Relaxed crystal structures

NaNpF6 (Fm-3m), relaxed in r2SCAN:
{"group": "Fm-3m", "cell": {"a": 8.686}, "sites": [["Na", "4a", 0, 0, 0], ["Np", "4b", 0.5, 0.5, 0.5], ["F", "24e", 0.262, 0, 0]]}

Na3(BF4)F2 (C2/m), relaxed in r2SCAN:
{"group": "C2/m", "cell": {"a": 6.714, "b": 6.777, "c": 11.445, "beta": 97.91}, "sites": [["Na", "4i", 0.2553, 0, -0.0009], ["Na", "8j", 0.0508, 0.2403, 0.2083], ["B", "4i", 0.8279, 0, 0.3493], ["F", "4g", 0, 0.2434, 0], ["F", "4i", 0.3081, 0, 0.1878], ["F", "4i", 0.7879, 0, 0.2083], ["F", "8j", 0.7399, 0.169, 0.3791], ["F", "4i", 0.9677, 0, 0.6303]]}

Na5(BF4)2F3 (P3), relaxed in r2SCAN:
{"group": "P3", "cell": {"a": 5.764, "c": 8.402}, "sites": [["Na", "1b", "1/3", "2/3", 0.1471], ["Na", "1c", "2/3", "1/3", 0.14], ["Na", "3d", 0.6858, -0.0013, 0.8432], ["F", "3d", 0.3623, 0.0019, -0.0326], ["B", "1a", 0, 0, 0.298], ["F", "3d", 0.7826, 0.0246, 0.2393], ["F", "1a", 0, 0, 0.4614], ["B", "1b", "1/3", "2/3", 0.5804], ["F", "3d", 0.538, 0.6255, 0.6437], ["F", "1b", "1/3", "2/3", 0.4185]]}

Na3AsF6 (C2/m), relaxed in r2SCAN:
{"group": "C2/m", "cell": {"a": 6.441, "b": 6.509, "c": 13.694, "beta": 84.17}, "sites": [["Na", "4i", 0.2505, 0, -0.0029], ["Na", "8j", -0.0365, 0.2505, 0.1693], ["As", "4i", 0.6969, 0, 0.3687], ["F", "4g", 0, 0.25, 0], ["F", "4i", 0.2154, 0, 0.1607], ["F", "4i", 0.7104, 0, 0.1797], ["F", "8j", 0.8803, 0.1953, 0.3384], ["F", "4i", 0.7459, 0, 0.4916]]}

Na3SnF5 (P2/m), relaxed in r2SCAN:
{"group": "P2/m", "cell": {"a": 6.503, "b": 3.136, "c": 14.484, "beta": 81.21}, "sites": [["Na", "2m", 0.2515, 0, 0.0043], ["Na", "2n", 0.9363, 0.5, 0.1568], ["Na", "2n", 0.4545, 0.5, 0.167], ["Sn", "2n", 0.1079, 0.5, 0.3758], ["F", "1b", 0, 0.5, 0], ["F", "1e", 0.5, 0.5, 0], ["F", "2m", 0.1816, 0, 0.1755], ["F", "2m", 0.7015, 0, 0.1525], ["F", "2n", 0.4054, 0.5, 0.3245], ["F", "2n", 0.1889, 0.5, 0.505]]}
